Relaxed point defects in MgSe (P63/mmc)

Each is one defect in a periodic cell, named by the atoms that it adds and removes. Nearby atoms may have rearranged, and its site needn't be the most stable one. Unless it was free, the lattice is the bulk crystal's, which may come from another functional.

Li in place of one Mg atom (LiMg47Se48, charge -1), relaxed in r2SCAN+rVV10:
96
Lattice="0 0 12.7925 11.5008 6.64 0 0 13.28 0" pbc="T T T"
Mg 1.895 3.282 0.001
Mg 5.751 3.32 0
Mg 0 6.64 0
Mg 3.834 6.64 0.001
Mg 7.714 6.64 0.001
Mg 9.607 9.922 -0.001
Mg 1.895 10 0.001
Mg 5.751 9.96 0
Mg 3.789 13.281 -0.001
Mg 7.667 13.28 0
Mg 9.608 16.64 0
Se 3.832 2.213 1.602
Se 1.914 5.538 1.597
Se 5.747 5.528 1.597
Se 9.561 5.52 1.624
Se 0 8.853 1.602
Se 3.839 8.852 1.597
Se 7.666 8.853 1.602
Se 11.499 8.88 1.624
Se 1.94 12.16 1.625
Se 5.753 12.168 1.597
Se 9.585 12.179 1.597
Se 7.661 15.493 1.597
Mg 0.002 0 3.11
Mg 1.897 3.32 3.191
Mg 5.744 3.316 3.193
Mg 0.001 6.648 3.193
Mg 3.835 6.64 3.188
Mg 7.68 6.623 3.19
Mg 1.927 9.978 3.191
Mg 5.758 9.956 3.193
Mg 9.604 9.96 3.19
Mg 3.824 13.263 3.19
Mg 7.668 13.281 3.189
Mg 9.576 16.618 3.19
Se 1.918 1.107 4.801
Se 0.002 4.447 4.813
Se 3.83 4.433 4.794
Se 7.652 4.417 4.813
Se 1.927 7.748 4.794
Se 5.75 7.74 4.794
Se 9.587 7.748 4.801
Se 0.002 11.069 4.801
Se 3.853 11.057 4.814
Se 7.673 11.074 4.794
Se 5.756 14.38 4.795
Se 9.579 14.389 4.793
Mg 0 0 6.396
Mg 1.916 3.318 6.397
Mg 5.751 3.32 6.397
Mg 0 6.64 6.397
Mg 3.834 6.64 6.397
Mg 7.671 6.641 6.397
Mg 1.916 9.962 6.397
Mg 5.751 9.96 6.397
Mg 9.586 9.958 6.396
Mg 3.831 13.28 6.396
Mg 7.668 13.28 6.396
Mg 9.586 16.602 6.396
Se -0.001 2.212 7.991
Se 3.849 2.223 7.98
Se 1.923 5.532 7.999
Se 5.746 5.54 7.999
Se 9.584 5.533 7.992
Se -0.001 8.833 7.979
Se 3.828 8.846 7.999
Se 7.649 8.863 7.98
Se 1.914 12.173 7.992
Se 5.752 12.18 7.999
Se 9.575 12.171 7.999
Se 7.672 15.487 7.999
Mg 1.926 3.302 9.603
Mg 5.758 3.324 9.6
Mg 0 6.632 9.6
Mg 3.834 6.64 9.604
Mg 7.678 6.657 9.603
Mg 9.575 9.942 9.602
Mg 1.897 9.96 9.603
Mg 5.743 9.965 9.6
Mg 3.822 13.297 9.603
Mg 7.667 13.28 9.605
Mg 9.605 16.601 9.603
Mg -0.001 -0.001 9.682
Se 1.94 1.121 11.169
Se 0.001 4.427 11.191
Se 3.841 4.428 11.196
Se 7.669 4.427 11.191
Se 1.917 7.741 11.196
Se 5.748 7.752 11.196
Se 9.562 7.76 11.169
Se 0.004 11.041 11.168
Se 3.835 11.068 11.191
Se 7.663 11.068 11.196
Se 5.755 14.392 11.196
Se 9.588 14.382 11.196
Li 0.001 0.009 12.79
